Relaxed surfaces of Sr7Nb6O21 (R-3)

Miller indices refer to the conventional cell with roughly a = 5.7 Å, c = 48.4 Å. A slab's termination, or an adsorbate's site, needn't be the most stable one. Unless it was free, the lattice is the bulk crystal's, which may come from another functional.

A (11-20) slab (24 Nb, 84 O and 28 Sr atoms), relaxed in r2SCAN with the first 54 atoms held:
136
Lattice="9.8361 0 0 3.2787 16.1768 0 0 0 27.0997" pbc="T T F"
O 3.274 9.362 11.78
O 3.255 4.54 11.903
O 6.584 13.892 12.008
O 0 0 12.13
Sr 4.918 0 12.13
Nb 8.197 1.157 12.13
Sr 1.639 2.443 12.13
Nb 4.918 3.531 12.13
Sr 8.197 4.886 12.13
Nb 1.639 6 12.13
Sr 4.918 7.402 12.13
Sr 8.197 8.775 12.13
Nb 11.475 10.177 12.13
Sr 4.918 11.291 12.13
Nb 8.197 12.646 12.13
Sr 11.475 13.734 12.13
Nb 4.918 15.02 12.13
O 6.531 2.285 12.253
O 9.86 11.637 12.358
O 9.841 6.815 12.48
O 2.76 6.815 13.371
O 7.072 6.815 13.379
O 2.644 11.637 13.416
O 2.459 0 13.55
O 7.377 0 13.55
O 4.006 2.285 13.466
O 9.136 2.285 13.512
O 7.168 11.637 13.456
O 1.028 4.54 13.643
O 4.191 13.892 13.634
O 8.897 13.892 13.588
O 5.552 4.54 13.684
O 5.437 9.362 13.729
O 10.961 9.362 13.721
O 8.192 9.362 14.62
O 8.173 4.54 14.742
O 11.502 13.892 14.847
Sr 0 0 14.97
O 4.918 0 14.97
Nb 3.279 1.157 14.97
Sr 6.557 2.443 14.97
Nb 9.836 3.531 14.97
Sr 3.279 4.886 14.97
Nb 6.557 6 14.97
Sr 9.836 7.402 14.97
Sr 3.279 8.775 14.97
Nb 6.557 10.177 14.97
Sr 9.836 11.291 14.97
Nb 3.279 12.646 14.97
Sr 6.557 13.734 14.97
Nb 9.836 15.02 14.97
O 1.613 2.285 15.092
O 4.941 11.637 15.197
O 4.923 6.815 15.32
O 7.629 6.675 7.846
O 5.402 9.471 8.036
O 4.196 2.509 8.219
O 5.602 16.075 8.219
O 2.436 11.079 8.344
O 8.878 13.601 8.262
O 10.662 5.069 8.4
O 8.21 9.698 8.762
O 7.971 4.237 9.074
Sr 9.612 7.454 9.071
O 11.635 13.872 9.128
Nb 3.286 1.182 9.151
Nb 6.755 5.941 9.204
O 4.953 6.529 9.152
Nb 6.485 10.227 9.231
O 1.548 2.436 9.326
Sr 3.271 4.654 9.29
Sr 3.519 8.706 9.28
Sr 9.802 11.459 9.285
O 5.088 11.876 9.283
Nb 3.173 12.438 9.306
Sr 6.558 13.988 9.345
Nb 9.782 14.854 9.253
O 8.24 16.146 9.333
Nb 9.869 3.722 9.354
Sr 0.09 0.025 9.454
Sr 6.449 2.243 9.45
O 2.186 6.767 10.495
O 7.685 6.838 10.544
O 7.539 11.705 10.525
O 8.96 2.243 10.626
O 4.092 13.994 10.613
O 7.41 0.016 10.692
O 5.876 4.517 10.737
O 10.431 9.415 10.75
O 2.479 0.121 10.841
O 4.176 2.227 10.815
O 5.954 9.302 10.766
O 2.399 11.754 10.874
O 9.242 13.921 10.917
O 10.38 4.511 11.005
O 7.648 11.692 16.1
O 8.892 2.301 16.232
O 5.804 4.444 16.215
O 4.156 14.005 16.22
O 7.444 0.072 16.275
O 7.615 6.764 16.333
O 2.217 6.917 16.319
O 4.147 2.273 16.394
O 12.188 11.711 16.429
O 5.826 16.169 16.427
O 10.506 4.512 16.535
O 9.105 14.013 16.543
O 6.018 9.41 16.609
O 10.333 9.377 16.564
Sr 5.02 0.06 17.654
Sr 1.534 2.282 17.67
O 0.091 0.038 17.788
Nb 4.99 3.733 17.767
O 3.091 4.371 17.752
Sr 8.205 4.621 17.818
Sr 4.696 7.399 17.824
Sr 4.895 11.423 17.792
Nb 8.132 12.441 17.761
O 6.693 13.786 17.838
Sr 11.479 14.016 17.765
Nb 4.832 14.879 17.842
O 6.438 2.365 17.916
Nb 1.698 5.983 17.855
O 3.218 9.622 17.941
Nb 11.274 10.262 17.902
Nb 8.178 1.202 17.966
Sr 8.45 8.653 18.052
O 10.031 11.983 18.067
O 9.793 6.462 18.334
O 5.722 5.11 18.734
O 7.342 11.105 18.707
O 3.995 13.591 18.846
O 9.141 2.515 18.866
O 10.564 16.052 18.903
O 2.768 6.742 19.06
O 10.399 9.529 19.261

A (10-11) slab (18 Nb, 63 O and 21 Sr atoms), relaxed in r2SCAN with the first 47 atoms held:
102
Lattice="5.6789 0 0 -2.8394 16.2596 0 0 0 30.4905" pbc="T T F"
O 4.353 4.413 12.201
O 1.599 9.262 12.222
Nb 0 14.943 12.168
Sr 0 11.233 12.544
O 3.067 11.575 12.485
O 1.554 4.453 12.593
Sr 0 7.364 12.936
O 3.189 6.779 12.99
O 1.504 13.894 13.004
O -1.381 13.916 13.215
Nb 0 3.513 13.326
Sr 0 0 13.682
O 2.839 0 13.682
Nb 2.839 12.747 14.038
O 4.221 2.344 14.148
O 1.336 2.365 14.359
Sr 2.839 8.896 14.428
O -0.35 9.48 14.374
Sr 2.839 5.026 14.82
O 1.286 11.807 14.771
O -0.228 4.685 14.878
O 1.241 6.997 15.142
Nb 2.839 1.316 15.196
O -1.513 11.846 15.163
O 2.717 14.149 15.517
Sr 0 13.995 15.559
O 4.088 7.059 15.745
Nb 0 10.455 15.918
O 1.42 0.248 16.128
O 4.259 0.248 16.128
Nb 0 6.3 16.339
O 1.591 9.697 16.512
O 2.962 2.606 16.74
Sr 0 2.761 16.698
O 1.513 4.909 17.094
O -1.241 9.758 17.115
Nb 2.839 15.439 17.061
Sr 2.839 11.729 17.437
O 0.228 12.071 17.378
O 4.393 4.949 17.486
Sr 2.839 7.86 17.829
O 0.35 7.275 17.883
O -1.336 14.39 17.897
O 1.458 14.412 18.108
Nb 2.839 4.009 18.219
O 0 0.496 18.575
Sr 2.839 0.496 18.575
O 0.114 13.168 7.787
O 4.601 3.871 8.06
O 4.263 1.08 8.606
Sr -0.194 15.555 8.625
Nb 3.392 2.805 8.788
O -2.596 15.367 9.114
O 1.543 1.612 9.339
Nb -0.1 12.246 9.305
O 2.422 8.958 9.473
Sr 0.059 8.221 9.631
O -1.735 11.466 9.706
Nb -0.023 0.754 10.045
O 2.648 4.04 10.118
Sr 0.177 4.396 10.123
O 1.268 11.328 10.22
O 4.274 6.435 10.328
O -0.126 13.692 10.527
O 1.321 6.525 10.79
Sr 2.831 13.635 10.792
Nb 2.801 9.944 10.928
O 1.337 16.056 11.182
Nb 2.935 5.789 11.4
O -1.194 9.291 11.448
O -1.506 15.963 11.408
O 0.119 2.116 11.814
Sr 2.773 2.188 11.928
O 1.362 2.741 18.921
Nb -0.01 13.2 18.894
O 4.105 2.729 19.33
Sr -0.094 9.566 19.385
O 2.414 10.058 19.479
O -1.512 12.241 19.546
O 2.516 5.12 19.7
Sr -0.051 5.581 19.903
O 4.084 7.596 20.117
O 1.26 12.415 20.083
Nb 0.072 1.92 20.163
Sr 2.869 14.467 20.273
O -0.174 14.713 20.41
O 1.656 0.928 21.041
Nb 2.828 11.094 21.081
O 4.575 0.586 21.277
O 0.276 3.351 21.32
O 1.148 7.196 21.341
Sr 2.807 3.397 21.485
Nb 3.028 7.023 21.569
O -1.187 10.352 21.567
Nb 0.135 15.978 21.824
O 3.18 12.799 21.945
O 3.765 5.418 22.096
O 1.51 10.54 22.268
Sr -0.062 12.532 22.278
Sr 0.091 8.701 22.865
O 3.411 8.06 23.008
O 0.073 14.92 23.257

A (11-20) slab (24 Nb, 84 O and 28 Sr atoms), relaxed in r2SCAN with the first 54 atoms held:
136
Lattice="9.8361 0 0 3.2787 16.1768 0 0 0 27.0997" pbc="T T F"
O 3.274 9.362 11.78
O 3.255 4.54 11.903
O 6.584 13.892 12.008
O 0 0 12.13
Sr 4.918 0 12.13
Nb 8.197 1.157 12.13
Sr 1.639 2.443 12.13
Nb 4.918 3.531 12.13
Sr 8.197 4.886 12.13
Nb 1.639 6 12.13
Sr 4.918 7.402 12.13
Sr 8.197 8.775 12.13
Nb 11.475 10.177 12.13
Sr 4.918 11.291 12.13
Nb 8.197 12.646 12.13
Sr 11.475 13.734 12.13
Nb 4.918 15.02 12.13
O 6.531 2.285 12.253
O 9.86 11.637 12.358
O 9.841 6.815 12.48
O 2.76 6.815 13.371
O 7.072 6.815 13.379
O 2.644 11.637 13.416
O 2.459 0 13.55
O 7.377 0 13.55
O 4.006 2.285 13.466
O 9.136 2.285 13.512
O 7.168 11.637 13.456
O 1.028 4.54 13.643
O 4.191 13.892 13.634
O 8.897 13.892 13.588
O 5.552 4.54 13.684
O 5.437 9.362 13.729
O 10.961 9.362 13.721
O 8.192 9.362 14.62
O 8.173 4.54 14.742
O 11.502 13.892 14.847
Sr 0 0 14.97
O 4.918 0 14.97
Nb 3.279 1.157 14.97
Sr 6.557 2.443 14.97
Nb 9.836 3.531 14.97
Sr 3.279 4.886 14.97
Nb 6.557 6 14.97
Sr 9.836 7.402 14.97
Sr 3.279 8.775 14.97
Nb 6.557 10.177 14.97
Sr 9.836 11.291 14.97
Nb 3.279 12.646 14.97
Sr 6.557 13.734 14.97
Nb 9.836 15.02 14.97
O 1.613 2.285 15.092
O 4.941 11.637 15.197
O 4.923 6.815 15.32
O 7.295 6.699 7.788
O 2.656 0.108 7.862
O 5.28 9.482 8.139
O 4.086 13.997 8.087
O 8.957 13.642 8.206
O 5.487 4.369 8.392
O 10.753 5.066 8.359
O 8.178 9.746 8.675
Sr 6.562 13.991 8.708
Sr 9.267 7.346 8.918
Nb 6.42 5.889 9.126
O 8.174 4.328 9.202
Nb 3.165 1.086 9.272
O 1.648 2.418 9.274
Sr 3.31 4.849 9.312
Nb 6.455 10.211 9.264
Sr 9.794 11.476 9.251
Nb 3.459 12.806 9.314
Nb 9.74 14.892 9.326
Sr 13.064 16.159 9.317
Sr 6.553 2.469 9.421
Nb 9.941 3.778 9.364
Sr 3.339 8.749 9.365
O 2.458 11.173 9.389
O 5.271 11.893 9.391
O 8.237 16.147 9.36
O 11.543 13.855 9.464
O 4.813 6.81 9.597
O 7.619 6.734 10.505
O 2.111 6.779 10.511
O 9.026 2.182 10.602
O 4.224 2.331 10.589
O 7.681 11.692 10.551
O 7.383 0.051 10.718
O 5.669 16.174 10.658
O 10.42 9.452 10.791
O 6.041 9.38 10.875
O 10.455 4.467 11.032
O 5.952 4.579 10.986
O 3.898 13.589 11.007
O 9.215 13.993 10.982
O 4.356 2.735 16.039
O 7.589 11.752 16.097
O 7.514 0.048 16.248
O 8.93 2.276 16.192
O 2.15 6.889 16.214
O 12.093 11.627 16.152
O 7.622 6.734 16.296
O 10.435 4.525 16.537
O 6.116 9.429 16.619
O 10.366 9.505 16.608
O 4.04 13.809 16.594
O 9.115 14.086 16.562
O 2.95 0.597 17.004
Nb 5.118 15.244 17.397
O 3.362 9.386 17.52
O 0.258 0.161 17.609
O 6.548 2.324 17.632
O 3.009 4.443 17.656
Sr 4.871 7.436 17.736
Nb 8.074 12.494 17.739
Nb 4.748 3.437 17.774
Sr 8.266 4.663 17.833
O 5.808 5.031 17.767
Nb 1.751 6.063 17.824
Sr 4.813 11.37 17.797
Sr 11.503 13.8 17.827
O 6.7 14.08 17.76
Sr 5.186 0.069 17.937
Nb 8.213 1.231 17.884
Sr 1.525 2.45 17.892
Nb 11.587 10.297 17.997
O 9.807 11.94 17.998
Sr 8.745 8.787 18.147
O 9.839 6.473 18.386
O 7.14 11.375 18.806
O 2.652 11.8 18.762
O 9.115 2.519 18.877
O 10.749 16.056 18.903
O 4.132 2.286 19.021
O 2.897 6.802 18.968
O 10.683 9.47 19.307

A (10-14) slab (18 Nb, 63 O and 21 Sr atoms), relaxed in r2SCAN with the first 48 atoms held:
102
Lattice="5.6789 0 0 0 17.4553 0 0 0 29.833" pbc="T T F"
Sr 0 3.164 12.136
O 4.353 0.126 12.258
O 3.189 2.619 12.352
Sr 2.839 15.408 12.48
O 1.554 0.274 12.623
O 1.42 12.836 12.638
O 4.259 12.836 12.638
O 0.122 15.272 12.563
O 1.286 7.943 12.652
O 2.717 10.401 12.712
Sr 0 10.265 12.796
O 5.329 5.599 12.923
O 4.166 8.091 13.017
Sr 2.839 5.053 13.139
Nb 0 17.032 13.59
Nb 2.839 12.072 13.832
Nb 0 6.968 14.132
O 1.241 3.431 14.357
Sr 2.839 1.449 14.6
O 4.221 16.141 14.707
O 5.451 1.137 14.752
O 4.088 3.659 14.918
O 1.591 6.406 14.915
O 4.343 11.3 14.929
Sr 0 13.76 14.917
O 2.839 13.76 14.917
O 1.336 16.22 14.904
O 0.228 8.928 15.081
O 1.458 11.38 15.126
Sr 2.839 8.616 15.233
O 4.438 6.634 15.476
Nb 0 3.097 15.701
Nb 2.839 15.448 16.001
Nb 0 10.488 16.243
Sr 2.839 5.012 16.694
O 1.513 1.974 16.816
O 0.35 4.466 16.91
Sr 0 17.256 17.037
O 2.962 17.119 17.121
O 4.393 2.122 17.181
O 4.125 9.791 17.21
O 1.42 14.684 17.195
O 4.259 14.684 17.195
O 5.556 12.249 17.27
Sr 2.839 12.112 17.353
O 2.489 7.446 17.481
O 1.326 9.939 17.575
Sr 0 6.901 17.697
Sr 5.533 13.959 7.845
O 1.281 15.992 7.992
O 1.944 4.817 8.134
O 2.916 13.617 8.099
O 4.268 16.102 8.087
O 5.225 11.542 8.325
Sr 0.17 3.128 8.658
Nb 2.775 15.367 8.824
Nb 0.111 10.291 9.51
Nb 2.775 5.288 9.679
O 4.221 1.66 9.854
O 4.543 4.706 9.92
Sr 0.005 17 9.968
Sr 2.962 12.19 10.098
O 1.315 1.821 10.248
O 1.831 9.795 10.17
O 1.381 14.169 10.225
O 2.917 7.071 10.315
O 4.29 14.343 10.334
O 2.628 16.718 10.379
O 4.548 9.413 10.648
Sr 5.604 6.868 10.824
O 1.59 4.718 10.962
Nb 2.902 1.211 11.078
Nb 0.025 13.695 11.47
Nb 2.857 8.752 11.669
Nb 2.829 1.265 18.223
Nb 0.005 13.839 18.432
Nb 2.729 8.839 18.785
O 4.055 5.384 18.86
Sr 0.059 3.044 19.01
O 1.237 0.757 19.11
O 0.288 15.646 19.343
O 1.439 13.001 19.362
O 4.202 0.605 19.527
O 2.754 3.013 19.466
O 3.019 10.747 19.467
O 4.312 8.224 19.611
O 4.343 13.344 19.68
Sr 5.525 10.519 19.833
O 1.108 5.336 19.919
O 1.385 8.364 19.954
Sr 2.77 15.433 20.032
Nb 2.879 4.782 20.124
Nb 5.618 17.021 20.617
Nb 2.67 12.091 21.012
Sr 5.475 6.908 21.185
O 4.588 15.928 21.646
O 1.437 17.146 21.552
O 3.701 5.224 21.682
O 1.217 11.27 21.708
O 2.327 13.805 21.739
O 4.185 11.577 21.897
Sr 5.544 13.572 22.071

A (0001) slab with CO added as an adsorbate (1 C, 6 Nb, 22 O and 7 Sr atoms), relaxed in RPBE with the first 25 atoms held:
36
Lattice="5.7619 0 0 -2.8809 4.9899 0 0 0 30.5679" pbc="T T F"
Sr 0 0 6.904
O -1.168 2.14 7.078
O 1.611 2.909 7.078
O -0.444 4.931 7.078
Nb 0 3.327 7.902
Sr 2.881 1.663 8.94
O 0.271 1.653 9.402
O -1.585 3.928 9.402
O 1.314 4.399 9.402
Nb 0 0 10.479
Sr 0 3.327 11.51
O 1.485 0.702 11.723
O 4.411 0.935 11.723
O 2.746 3.353 11.723
Nb 2.881 1.663 12.866
Sr 0 0 14.034
O 2.881 0 14.034
O -1.44 2.495 14.034
O 1.44 2.495 14.034
Nb 0 3.327 15.202
O 0.135 1.637 16.345
O -1.531 4.055 16.345
O 1.396 4.288 16.345
Sr 2.881 1.663 16.558
Nb 0 0 17.589
O 1.576 0.594 18.629
O 4.46 1.068 18.628
O 2.607 3.327 18.628
Sr -0.001 3.327 19.142
Nb 2.88 1.664 20.148
O 3.352 0.069 20.973
O 1.264 2.054 20.975
O 4.026 2.87 20.973
Sr 5.761 0.001 21.406
C 2.848 4.939 24.42
O 2.825 4.9 25.565

A (0001) slab with SrO3 beyond the crystal's formula (18 Nb, 66 O and 22 Sr atoms), relaxed in r2SCAN:
106
Lattice="5.6789 0 0 0 9.8361 0 0 0 41.3487" pbc="T T F"
O 4.009 7.442 8.024
Sr 5.341 9.556 8.04
O 1.088 7.655 8.272
O 2.886 0.143 8.387
Nb 2.669 8.186 9.022
Sr 5.37 6.196 9.769
O 5.669 1.293 9.976
Sr 2.658 1.753 10.225
O 3.975 3.988 10.433
O 2.723 6.59 10.373
O 4.508 8.667 10.402
O 1.186 4.19 10.608
O 1.669 9.111 10.709
Nb 5.676 0.017 11.34
Nb 2.681 4.943 11.354
O 4.09 0.975 12.339
O 4.483 5.856 12.432
Sr 5.467 3.328 12.466
O 1.228 1.155 12.611
Sr 2.969 8.172 12.56
O 2.774 3.483 12.847
O 1.642 6.02 12.858
O 5.64 8.412 12.927
Nb 2.783 1.68 13.75
Nb 0.002 6.614 13.743
O 0.045 4.824 14.749
O 2.884 9.745 14.673
O 4.3 2.411 14.845
O 4.051 7.169 14.879
Sr 0.036 0.065 15.003
Sr 2.776 4.947 14.989
O 1.467 2.329 15.096
O 1.205 7.439 15.164
Nb 5.659 3.313 16.119
Nb 2.826 8.225 16.149
O 4.417 8.944 17.007
O 1.44 4.124 17.132
O 4.251 4.331 17.05
O 1.569 9.371 17.102
O 5.439 1.741 17.229
O 2.671 6.705 17.298
Sr 2.832 1.712 17.464
Sr 0.007 6.561 17.455
Nb 0 0.045 18.581
Nb 2.843 4.95 18.603
O 0.346 8.22 19.338
O 4.072 0.502 19.391
O 1.226 1.136 19.438
O 3.155 3.289 19.377
O 4.137 5.991 19.433
O 1.286 5.488 19.456
Sr 5.673 3.302 19.971
Sr 2.833 8.177 19.978
Sr 2.846 1.66 21.371
Sr 0.006 6.534 21.378
O 1.542 3.845 21.916
O 4.393 4.348 21.893
O 4.453 8.7 21.911
O 5.333 1.617 22.01
O 2.524 6.547 21.972
O 1.606 9.334 21.957
Nb 2.836 4.886 22.746
Nb 0 9.791 22.768
Sr 5.672 3.275 23.894
Sr 2.847 8.124 23.884
O 3.008 3.132 24.051
O 0.24 8.095 24.12
O 4.109 0.465 24.246
O 4.239 5.712 24.216
O 1.262 0.893 24.341
O 1.428 5.505 24.298
Nb 2.853 1.611 25.2
Nb 0.02 6.523 25.23
O 4.474 2.397 26.185
O 4.212 7.507 26.253
Sr 5.643 9.771 26.345
Sr 2.903 4.89 26.36
O 1.628 2.667 26.47
O 1.379 7.425 26.503
O 5.634 5.013 26.6
O 2.795 0.091 26.676
Nb 5.677 3.222 27.605
Nb 2.896 8.156 27.599
O 0.039 1.425 28.422
O 4.037 3.816 28.49
O 2.905 6.353 28.502
O 4.451 8.681 28.738
Sr 2.71 1.664 28.788
O 1.196 3.98 28.917
Sr 0.212 6.508 28.882
O 1.589 8.861 29.009
Nb 2.998 4.893 29.995
Nb 0.003 9.819 30.009
O 4.01 0.725 30.64
O 4.493 5.647 30.74
O 1.171 1.169 30.947
O 1.704 5.848 30.915
O 2.955 3.246 30.976
Sr 3.021 8.083 31.123
O 0.01 8.543 31.373
Sr 0.309 3.64 31.58
Nb 3.01 1.651 32.327
O 2.793 9.693 32.962
O 4.591 2.181 33.076
Sr 0.338 0.28 33.309
O 1.67 2.394 33.324

A (0001) slab (6 Nb, 21 O and 7 Sr atoms), relaxed in r2SCAN:
34
Lattice="5.6789 0 0 -2.8394 4.9181 0 0 0 30.2034" pbc="T T F"
Sr 0 0 8.093
O -1.18 2.114 8.263
O 1.598 2.839 8.263
O -0.418 4.883 8.263
Nb 0 3.279 9.066
Sr 2.839 1.639 10.103
O 0.259 1.638 10.537
O -1.55 3.875 10.537
O 1.291 4.323 10.537
Nb 0 0 11.592
Sr 0 3.279 12.631
O 1.462 0.689 12.823
O 4.351 0.921 12.823
O 2.705 3.308 12.823
Nb 2.839 1.639 13.946
Sr 0 0 15.102
O 2.839 0 15.102
O -1.42 2.459 15.102
O 1.42 2.459 15.102
Nb 0 3.279 16.257
O 0.134 1.61 17.38
O -1.512 3.997 17.38
O 1.378 4.229 17.38
Sr 2.839 1.639 17.572
Nb 0 0 18.612
O 1.548 0.595 19.667
O 4.389 1.043 19.667
O 2.581 3.28 19.667
Sr 0 3.279 20.1
Nb 2.839 1.639 21.138
O 3.258 0.035 21.94
O 1.241 2.079 21.94
O 4.019 2.804 21.94
Sr 0 0 22.11

A (0001) slab with Nb4Sr5O15 beyond the crystal's formula (10 Nb, 36 O and 12 Sr atoms), relaxed in r2SCAN:
58
Lattice="5.6789 0 0 -2.8394 4.9181 0 0 0 41.3487" pbc="T T F"
Sr 0 0 7.904
O 1.182 2.115 8.082
O -1.598 2.837 8.082
O 0.417 4.884 8.082
Nb 0 3.279 8.884
Sr 2.839 1.639 9.928
O -0.246 1.637 10.352
O 1.544 3.887 10.352
O -1.299 4.312 10.352
Nb 0 0 11.395
Sr 0 3.279 12.501
O 4.223 0.72 12.628
O 1.352 0.901 12.628
O 2.944 3.297 12.628
Nb 2.839 1.639 13.749
O 1.386 2.431 14.877
O -1.427 2.502 14.877
O 0.041 4.903 14.877
Sr 0 0 14.988
Nb 0 3.279 16.125
O -0.187 1.617 17.128
O 1.532 3.948 17.128
O -1.346 4.271 17.128
Sr 2.839 1.639 17.467
Nb 0 0 18.587
O 4.094 0.53 19.403
O 1.251 1.108 19.403
O 3.173 3.28 19.403
Sr 0 3.279 19.985
Sr 2.839 1.639 21.364
O -0.334 1.638 21.946
O 1.588 3.81 21.946
O -1.254 4.388 21.946
Nb 0 0 22.761
Sr 0 3.279 23.882
O 4.185 0.647 24.22
O 1.307 0.97 24.22
O 3.026 3.301 24.22
Nb 2.839 1.639 25.224
Sr 0 0 26.361
O 2.798 0.015 26.471
O 4.266 2.416 26.471
O 1.453 2.487 26.471
Nb 0 3.279 27.6
O -0.104 1.621 28.721
O 1.488 4.017 28.721
O -1.384 4.198 28.721
Sr 2.839 1.639 28.847
Nb 0 0 29.953
O 4.138 0.606 30.997
O 1.295 1.032 30.997
O 3.085 3.281 30.997
Sr 0 3.279 31.42
Nb 2.839 1.639 32.465
O 2.423 0.034 33.267
O 4.438 2.081 33.267
O 1.658 2.803 33.267
Sr 0 0 33.445
